Relaxed point defects in MnWO4 (P2/c)

Each is one defect in a periodic cell, named by the atoms that it adds and removes. Nearby atoms may have rearranged, and its site needn't be the most stable one. Unless it was free, the lattice is the bulk crystal's, which may come from another functional.

One Mn vacancy (Mn15O64W16, net moment 3 μB), relaxed in r2SCAN+U:
95
Lattice="-9.6477 -5.7718 -0.0027 19.2953 0 0.0054 -0.1955 5.7718 9.9975" pbc="T T T"
O -3.444 -3.52 0.27
O 1.413 -3.517 0.287
O 6.186 -3.51 0.267
O 11.121 -3.398 0.317
O 1.249 -0.8 0.486
O 6.011 -0.762 0.526
O 15.636 -0.723 0.505
O 10.91 -0.708 0.593
Mn -4.841 -4.772 1.238
W -2.474 -1.857 1.245
Mn -0.025 -4.723 1.262
Mn 4.802 -4.748 1.263
W 2.408 -1.859 1.256
W 7.201 -1.899 1.264
W 12.073 -1.89 1.26
O -1.308 -0.808 2.015
O 8.424 -0.782 1.954
O 3.602 -0.739 2.006
O -6.228 -3.53 2.211
O -1.493 -3.526 2.197
O 3.381 -3.528 2.228
O 8.117 -3.495 2.212
O 13.33 -0.835 2.164
O -3.539 -2.3 2.807
O 1.342 -2.315 2.79
O 6.112 -2.297 2.781
O 11.046 -2.33 2.839
O 5.949 0.694 3.028
O 10.775 0.715 3.052
O 15.566 0.662 3.073
O 1.319 0.619 3.187
Mn 9.585 -1.075 3.749
Mn -0.064 -0.98 3.673
W 7.141 1.825 3.741
W 16.825 1.824 3.723
Mn 4.752 -1.053 3.769
Mn -4.898 -0.982 3.764
W 2.376 1.868 3.751
W 11.965 1.855 3.763
O -1.278 0.727 4.487
O 8.35 0.718 4.467
O 13.183 0.753 4.505
O -1.535 -2.309 4.687
O 3.318 -2.265 4.72
O 8.151 -2.311 4.681
O -6.232 -2.156 4.691
O 3.678 0.872 4.651
O 6.081 2.214 5.321
O 10.936 2.307 5.314
O 15.765 2.301 5.286
O 1.359 2.35 5.296
O -3.827 -0.817 5.352
O 5.904 -0.709 5.544
O 10.755 -0.705 5.531
O 1.061 -0.735 5.556
W 7.112 -1.862 6.234
W -2.557 -1.848 6.218
Mn -0.096 1.076 6.233
Mn 4.701 1.05 6.247
Mn 9.507 1.051 6.248
W -7.332 -1.804 6.254
W 2.29 -1.827 6.265
Mn 14.329 1.119 6.268
O 8.337 -0.758 6.935
O -1.403 -0.697 6.936
O 3.504 -0.666 6.942
O -6.141 -0.683 6.988
O -1.528 2.293 7.203
O 3.325 2.271 7.174
O 8.077 2.345 7.162
O 12.921 2.35 7.239
O 6.023 3.55 7.73
O 5.735 0.862 7.841
O 1.304 3.512 7.799
O 10.898 3.533 7.832
O 15.727 3.49 7.786
O -3.768 0.738 7.987
O 1.048 0.753 8.016
O 10.662 0.776 8.033
W -2.571 1.846 8.746
W 7.036 1.888 8.724
Mn 14.319 4.751 8.719
W 2.261 1.856 8.754
W 11.854 1.877 8.788
Mn 9.462 4.747 8.763
Mn -0.186 4.793 8.821
Mn 4.643 4.759 8.758
O 8.09 0.633 9.283
O -1.371 0.714 9.467
O 3.445 0.716 9.477
O -6.213 0.753 9.466
O 8.013 3.453 9.648
O -1.603 3.467 9.713
O 3.273 3.452 9.715
O 12.958 3.544 9.749
